Relaxed structures from a DFT study of atomic Cl adsorbed on hydroxylated β-Ga2O3(010), with 5.8 terminal OH and 5.8 bridging OH per nm²

They can include metastable forms and reference structures, such as a clean host or a free molecule. Learned potentials proposed many of the starting structures, and made any amorphous part.

A slab (ClGa48H32O88, net moment 1 μB), relaxed in r2SCAN+rVV10 with the first 64 atoms held:
169
Lattice="11.595 0 0 -2.9132 11.8541 0 0 0 29" pbc="T T F"
H 0.086 2.013 5
H 5.877 2.017 5.003
H 3.481 5.823 5.08
H 9.279 5.826 5.08
H 0.776 6.104 5.14
H 6.575 6.106 5.142
H 3.143 9.469 5.338
H 8.938 9.467 5.337
O 2.661 6.245 5.365
O 8.458 6.245 5.366
O -0.102 5.953 5.536
O 5.697 5.956 5.538
O 2.764 10.25 5.752
O 8.56 10.249 5.751
O -0.211 1.915 5.909
O 5.583 1.913 5.912
H -0.789 7.461 6.334
H 5.008 7.463 6.335
H 4.661 0.448 6.402
H 10.461 0.448 6.402
H -1.98 11.414 6.382
H 3.818 11.414 6.382
H 4.384 3.201 6.571
H 10.173 3.206 6.567
Ga 0.117 4.928 7.009
Ga 5.914 4.929 7.009
Ga 2.827 6.977 6.999
Ga 8.624 6.977 7
O 1.466 0.061 7.066
O 7.263 0.061 7.067
O -1.32 7.886 7.054
O 4.476 7.888 7.054
O 1.3 11.826 7.138
O 7.098 11.827 7.137
O 1.547 3.789 7.156
O 7.344 3.789 7.156
O 4.306 3.982 7.152
O 10.102 3.982 7.155
O 1.374 8.075 7.207
O 7.172 8.075 7.207
Ga 1.709 9.922 7.244
Ga 7.506 9.922 7.244
Ga 1.116 1.959 7.26
Ga 6.912 1.959 7.261
Ga 2.921 4.041 8.534
Ga 8.717 4.042 8.535
Ga 4.236 1.048 8.644
Ga 10.034 1.049 8.644
O 2.686 2.036 8.598
O 8.483 2.036 8.598
O 0.06 5.902 8.586
O 5.857 5.903 8.587
O 2.857 5.961 8.554
O 8.654 5.961 8.554
Ga -0.029 7.827 8.558
Ga 5.768 7.827 8.558
O 0.17 9.835 8.603
O 5.967 9.835 8.604
Ga -1.381 10.825 8.586
Ga 4.416 10.825 8.587
O 2.834 9.941 8.747
O 8.632 9.941 8.747
O 0.025 1.931 8.768
O 5.823 1.93 8.769
O 9.946 3.982 10.049
O -1.289 7.874 10.042
O 4.506 7.882 10.04
O 1.546 3.846 10.141
O 7.337 3.849 10.132
O 4.145 3.976 10.061
Ga -0.034 4.837 10.073
Ga 5.759 4.838 10.07
Ga 2.902 6.999 10.076
Ga 8.696 7.002 10.073
O 1.333 8.01 10.139
O 7.129 8.014 10.134
O 10.072 0.048 10.183
O 4.273 0.051 10.192
Ga 1.33 1.874 10.206
Ga 7.125 1.872 10.222
Ga 1.55 9.99 10.211
Ga 7.345 9.993 10.209
O -1.395 11.82 10.151
O 4.391 11.816 10.157
Ga 2.989 4.049 11.592
Ga 8.779 4.047 11.567
O 0.056 5.887 11.583
O 5.835 5.9 11.57
O 2.819 5.965 11.602
O 8.608 5.962 11.591
Ga -0.12 7.805 11.567
Ga 5.68 7.822 11.562
O 0.097 9.795 11.642
O 5.894 9.809 11.637
Ga 4.358 1.061 11.739
Ga 10.139 1.066 11.724
O 0.159 1.933 11.715
O 5.964 1.93 11.746
O 2.776 2.055 11.682
O 8.567 2.062 11.653
O 2.708 9.944 11.743
O 8.512 9.946 11.735
Ga -1.469 10.806 11.697
Ga 4.324 10.812 11.712
O 10.081 4.008 13.007
O -1.406 7.845 13.019
O 4.394 7.878 13.012
O 4.26 4.023 13.053
Ga 0.084 4.873 13.107
Ga 5.864 4.89 13.092
Ga 2.819 6.978 13.138
Ga 8.599 6.963 13.134
O 7.057 7.968 13.139
O 10.07 0.042 13.247
Ga 1.385 1.891 13.205
O 1.647 3.892 13.198
O 7.424 3.91 13.172
O 1.248 7.94 13.157
Ga 1.446 9.939 13.226
Ga 7.256 9.97 13.223
O -1.417 11.83 13.239
O 4.272 0.021 13.261
Ga 7.212 1.9 13.26
O 4.357 11.827 13.263
Ga 9.001 4 14.529
Ga -0.295 7.838 14.533
Ga 5.52 7.87 14.521
O 0.031 1.957 14.586
O 2.869 2.113 14.598
O 8.585 2.161 14.618
Ga 3.192 4.071 14.62
O 0.112 5.941 14.621
O 5.937 5.996 14.574
O 0.052 9.691 14.581
O 5.863 9.711 14.578
O 5.849 1.953 14.664
O 8.654 5.904 14.669
O 2.896 5.964 14.7
O 2.76 9.874 14.723
O 8.552 9.907 14.734
Ga 10.012 1.038 14.817
Ga -1.392 10.806 14.79
Ga 4.408 10.798 14.807
Ga 4.311 0.943 14.858
H 5.688 2.793 15.163
H 0.185 2.601 15.299
H 5.529 5.48 15.314
H -0.334 5.449 15.353
H 9.187 6.402 15.354
H 3.429 6.487 15.378
H 8.02 10.334 15.45
H 2.231 10.226 15.473
O 4.731 4.058 15.77
O 10.261 4.06 15.908
O -1.348 7.526 16.025
O 4.492 7.545 16.034
O 10.263 0.004 16.274
O 1.556 11.809 16.345
H -1.73 8.311 16.429
O 4.579 11.508 16.448
O -1.19 11.572 16.402
Cl 1.897 3.323 16.533
H 4.149 8.322 16.483
H 0.911 0.134 16.716
H 4.49 3.98 16.697
H 0.662 11.67 16.71
H 6.482 11.697 16.686
H 6.677 0.067 16.756
H 9.929 4.147 16.805

A slab (ClGa48H32O88, net moment 1 μB), relaxed in r2SCAN+rVV10 with the first 64 atoms held:
169
Lattice="11.595 0 0 -2.9132 11.8541 0 0 0 29" pbc="T T F"
H 0.086 2.013 5
H 5.877 2.017 5.003
H 3.481 5.823 5.08
H 9.279 5.826 5.08
H 0.776 6.104 5.14
H 6.575 6.106 5.142
H 3.143 9.469 5.338
H 8.938 9.467 5.337
O 2.661 6.245 5.365
O 8.458 6.245 5.366
O -0.102 5.953 5.536
O 5.697 5.956 5.538
O 2.764 10.25 5.752
O 8.56 10.249 5.751
O -0.211 1.915 5.909
O 5.583 1.913 5.912
H -0.789 7.461 6.334
H 5.008 7.463 6.335
H 4.661 0.448 6.402
H 10.461 0.448 6.402
H -1.98 11.414 6.382
H 3.818 11.414 6.382
H 4.384 3.201 6.571
H 10.173 3.206 6.567
Ga 0.117 4.928 7.009
Ga 5.914 4.929 7.009
Ga 2.827 6.977 6.999
Ga 8.624 6.977 7
O 1.466 0.061 7.066
O 7.263 0.061 7.067
O -1.32 7.886 7.054
O 4.476 7.888 7.054
O 1.3 11.826 7.138
O 7.098 11.827 7.137
O 1.547 3.789 7.156
O 7.344 3.789 7.156
O 4.306 3.982 7.152
O 10.102 3.982 7.155
O 1.374 8.075 7.207
O 7.172 8.075 7.207
Ga 1.709 9.922 7.244
Ga 7.506 9.922 7.244
Ga 1.116 1.959 7.26
Ga 6.912 1.959 7.261
Ga 2.921 4.041 8.534
Ga 8.717 4.042 8.535
Ga 4.236 1.048 8.644
Ga 10.034 1.049 8.644
O 2.686 2.036 8.598
O 8.483 2.036 8.598
O 0.06 5.902 8.586
O 5.857 5.903 8.587
O 2.857 5.961 8.554
O 8.654 5.961 8.554
Ga -0.029 7.827 8.558
Ga 5.768 7.827 8.558
O 0.17 9.835 8.603
O 5.967 9.835 8.604
Ga -1.381 10.825 8.586
Ga 4.416 10.825 8.587
O 2.834 9.941 8.747
O 8.632 9.941 8.747
O 0.025 1.931 8.768
O 5.823 1.93 8.769
O 4.149 3.979 10.047
O 9.947 3.979 10.049
O -1.293 7.879 10.04
O 4.505 7.879 10.041
O 1.541 3.847 10.133
O 7.339 3.848 10.134
Ga -0.036 4.838 10.068
Ga 5.761 4.838 10.071
Ga 2.898 7.001 10.075
Ga 8.694 7.001 10.075
O 1.33 8.013 10.14
O 7.128 8.014 10.139
O 4.275 0.046 10.186
O 10.073 0.049 10.188
Ga 1.329 1.87 10.219
Ga 7.129 1.869 10.219
Ga 1.549 9.99 10.21
Ga 7.347 9.992 10.212
O -1.4 11.815 10.156
O 4.395 11.813 10.158
Ga 2.983 4.044 11.564
Ga 8.781 4.044 11.564
O 0.047 5.901 11.57
O 5.848 5.9 11.572
O 2.813 5.962 11.595
O 8.614 5.961 11.597
Ga -0.128 7.816 11.566
Ga 5.674 7.816 11.567
O 0.09 9.8 11.649
O 5.889 9.801 11.645
Ga 4.355 1.066 11.724
Ga 10.151 1.065 11.732
O 0.173 1.921 11.742
O 5.971 1.922 11.742
O 2.776 2.057 11.659
O 8.574 2.06 11.658
O 2.706 9.941 11.744
O 8.505 9.944 11.744
Ga -1.479 10.816 11.711
Ga 4.32 10.811 11.713
O 4.292 4.003 12.994
O 10.088 4.005 13.002
O -1.412 7.849 13.024
O 4.386 7.847 13.018
Ga 0.083 4.887 13.087
Ga 5.876 4.893 13.096
Ga 2.805 6.958 13.143
Ga 8.597 6.96 13.143
O 4.266 0.028 13.247
O 1.64 3.909 13.169
O 7.431 3.905 13.178
O 1.246 7.943 13.164
O 7.044 7.949 13.157
Ga 1.441 9.954 13.222
Ga 7.236 9.959 13.228
O 10.063 0.033 13.252
Ga 1.409 1.901 13.258
Ga 7.214 1.894 13.255
O -1.432 11.828 13.266
O 4.356 11.827 13.263
Ga 3.226 3.998 14.527
Ga 9.009 3.99 14.521
Ga -0.292 7.843 14.532
Ga 5.497 7.858 14.534
O 0.026 1.97 14.642
O 2.781 2.167 14.64
O 8.584 2.158 14.633
O 0.111 5.947 14.607
O 5.908 5.965 14.605
O 0.052 9.696 14.591
O 5.837 9.703 14.58
O 5.832 1.936 14.66
O 2.866 5.888 14.678
O 8.659 5.887 14.678
O 2.76 9.879 14.716
O 8.53 9.879 14.734
Ga 4.211 1.039 14.787
Ga 10.015 1.02 14.823
Ga -1.419 10.778 14.793
Ga 4.398 10.817 14.817
H -0.036 2.748 15.226
H 5.736 2.752 15.194
H -0.339 5.462 15.339
H 5.488 5.483 15.356
H 3.383 6.384 15.377
H 9.185 6.391 15.365
H 2.224 10.141 15.487
H 8.004 10.307 15.454
O 4.568 4.067 15.832
O 10.334 4.039 15.867
O -1.341 7.516 16.023
O 4.456 7.527 16.026
O 1.329 11.785 16.26
O 7.355 11.835 16.276
O -1.252 11.483 16.444
O 4.612 11.523 16.45
H -1.696 8.291 16.469
H 4.156 8.294 16.521
H 0.396 11.723 16.611
H 0.863 0.08 16.747
H 6.85 0.294 16.746
H 4.424 3.6 16.666
H 6.479 11.664 16.671
H 10.041 4.011 16.782
Cl 4.947 1.559 17.828

A slab (ClGa48H32O88, net moment 1 μB), relaxed in r2SCAN+rVV10 with the first 64 atoms held:
169
Lattice="11.595 0 0 -2.9132 11.8541 0 0 0 29" pbc="T T F"
H 0.086 2.013 5
H 5.877 2.017 5.003
H 3.481 5.823 5.08
H 9.279 5.826 5.08
H 0.776 6.104 5.14
H 6.575 6.106 5.142
H 3.143 9.469 5.338
H 8.938 9.467 5.337
O 2.661 6.245 5.365
O 8.458 6.245 5.366
O -0.102 5.953 5.536
O 5.697 5.956 5.538
O 2.764 10.25 5.752
O 8.56 10.249 5.751
O -0.211 1.915 5.909
O 5.583 1.913 5.912
H -0.789 7.461 6.334
H 5.008 7.463 6.335
H 4.661 0.448 6.402
H 10.461 0.448 6.402
H -1.98 11.414 6.382
H 3.818 11.414 6.382
H 4.384 3.201 6.571
H 10.173 3.206 6.567
Ga 0.117 4.928 7.009
Ga 5.914 4.929 7.009
Ga 2.827 6.977 6.999
Ga 8.624 6.977 7
O 1.466 0.061 7.066
O 7.263 0.061 7.067
O -1.32 7.886 7.054
O 4.476 7.888 7.054
O 1.3 11.826 7.138
O 7.098 11.827 7.137
O 1.547 3.789 7.156
O 7.344 3.789 7.156
O 4.306 3.982 7.152
O 10.102 3.982 7.155
O 1.374 8.075 7.207
O 7.172 8.075 7.207
Ga 1.709 9.922 7.244
Ga 7.506 9.922 7.244
Ga 1.116 1.959 7.26
Ga 6.912 1.959 7.261
Ga 2.921 4.041 8.534
Ga 8.717 4.042 8.535
Ga 4.236 1.048 8.644
Ga 10.034 1.049 8.644
O 2.686 2.036 8.598
O 8.483 2.036 8.598
O 0.06 5.902 8.586
O 5.857 5.903 8.587
O 2.857 5.961 8.554
O 8.654 5.961 8.554
Ga -0.029 7.827 8.558
Ga 5.768 7.827 8.558
O 0.17 9.835 8.603
O 5.967 9.835 8.604
Ga -1.381 10.825 8.586
Ga 4.416 10.825 8.587
O 2.834 9.941 8.747
O 8.632 9.941 8.747
O 0.025 1.931 8.768
O 5.823 1.93 8.769
O 4.148 3.981 10.049
O -1.291 7.881 10.039
O 4.509 7.875 10.043
O 1.539 3.849 10.131
O 7.344 3.847 10.141
O 9.942 3.977 10.061
Ga -0.039 4.837 10.069
Ga 5.763 4.837 10.073
Ga 2.899 7.001 10.073
Ga 8.699 6.999 10.076
O 1.332 8.013 10.134
O 7.131 8.01 10.139
O 4.274 0.048 10.184
O 10.071 0.051 10.192
Ga 1.327 1.872 10.221
Ga 7.128 1.874 10.206
Ga 1.547 9.992 10.209
Ga 7.347 9.99 10.211
O -1.406 11.816 10.156
O 4.402 11.82 10.152
Ga 2.981 4.047 11.566
Ga 8.787 4.049 11.593
O 0.038 5.9 11.57
O 5.853 5.888 11.583
O 2.811 5.962 11.591
O 8.616 5.966 11.602
Ga -0.117 7.822 11.562
Ga 5.678 7.805 11.567
O 0.097 9.809 11.637
O 5.894 9.795 11.642
Ga 4.342 1.066 11.723
Ga 10.155 1.061 11.739
O 0.167 1.93 11.746
O 5.956 1.933 11.714
O 2.769 2.062 11.653
O 8.573 2.056 11.682
O 2.715 9.945 11.735
O 8.505 9.944 11.743
Ga -1.474 10.812 11.711
Ga 4.328 10.807 11.698
O 4.284 4.007 13.006
O 4.392 7.845 13.019
O -1.402 7.878 13.012
O 10.058 4.023 13.053
Ga 0.067 4.89 13.091
Ga 5.881 4.873 13.107
Ga 2.803 6.962 13.135
Ga 8.617 6.979 13.138
O 1.26 7.967 13.139
O 4.272 0.041 13.246
Ga 7.181 1.892 13.205
O 1.627 3.91 13.172
O 7.444 3.892 13.198
O 7.046 7.941 13.157
Ga 7.243 9.94 13.226
Ga 1.459 9.969 13.223
O 4.38 11.831 13.24
O 10.069 0.022 13.261
Ga 1.414 1.899 13.259
O -1.44 11.826 13.262
Ga 3.204 3.998 14.528
Ga 5.504 7.84 14.533
Ga -0.276 7.869 14.52
O 5.828 1.958 14.586
O 8.665 2.115 14.6
O 2.787 2.16 14.618
Ga 8.991 4.071 14.621
O 5.912 5.942 14.62
O 0.141 5.996 14.574
O 0.066 9.711 14.578
O 5.849 9.693 14.581
O 0.051 1.953 14.663
O 2.858 5.902 14.669
O 8.695 5.965 14.7
O 2.755 9.907 14.735
O 8.558 9.874 14.721
Ga 4.215 1.037 14.816
Ga -1.39 10.798 14.806
Ga 4.405 10.806 14.79
Ga 10.107 0.944 14.858
H -0.108 2.793 15.163
H 5.974 2.608 15.294
H -0.269 5.481 15.313
H 5.468 5.452 15.354
H 3.393 6.399 15.354
H 9.226 6.486 15.379
H 8.029 10.228 15.472
H 2.223 10.334 15.45
O 10.53 4.058 15.77
O 4.466 4.055 15.905
O -1.302 7.545 16.034
O 4.454 7.525 16.026
O 4.465 0.004 16.274
O 7.356 11.806 16.342
H 4.074 8.308 16.434
O -1.219 11.506 16.447
O 4.608 11.574 16.402
Cl 7.694 3.325 16.535
H -1.641 8.321 16.488
H 6.709 0.134 16.718
H 10.289 3.98 16.698
H 0.684 11.696 16.685
H 6.462 11.667 16.708
H 0.878 0.063 16.756
H 4.137 4.128 16.804
